Relaxed crystal structures

Tl3VSe2S2 (Fmm2), relaxed in r2SCAN+rVV10:
{"group": "Fmm2", "cell": {"a": 10.51, "b": 11.014, "c": 7.649}, "sites": [["Tl", "4a", 0, 0, 0], ["Tl", "8b", 0.25, 0.25, 0.0478], ["V", "4a", 0, 0, 0.5108], ["Se", "8c", 0, 0.1714, 0.341], ["S", "8d", 0.1653, 0, 0.6747]]}

Tl3VS4 (I-43m), relaxed in r2SCAN+rVV10:
{"group": "I-43m", "cell": {"a": 7.503}, "sites": [["Tl", "6b", 0, 0.5, 0.5], ["V", "2a", 0, 0, 0], ["S", "8c", 0.1657, 0.1657, 0.1657]]}

Tl3TaS4 (P-43n), relaxed in r2SCAN+rVV10:
{"group": "P-43n", "cell": {"a": 8.007}, "sites": [["Tl", "6d", 0.25, 0, 0.5], ["Ta", "2a", 0, 0, 0], ["S", "8e", 0.1641, 0.1641, 0.1641]]}

Tl3AsS4 (I-43m), relaxed in r2SCAN+rVV10:
{"group": "I-43m", "cell": {"a": 7.589}, "sites": [["Tl", "6b", 0, 0.5, 0.5], ["As", "2a", 0, 0, 0], ["S", "8c", 0.1664, 0.1664, 0.1664]]}

Tl3TaS4 (P-43m), relaxed in r2SCAN+rVV10:
{"group": "P-43m", "cell": {"a": 7.634}, "sites": [["Tl", "3d", 0.5, 0, 0], ["Ta", "1a", 0, 0, 0], ["S", "4e", 0.172, 0.172, 0.172]]}
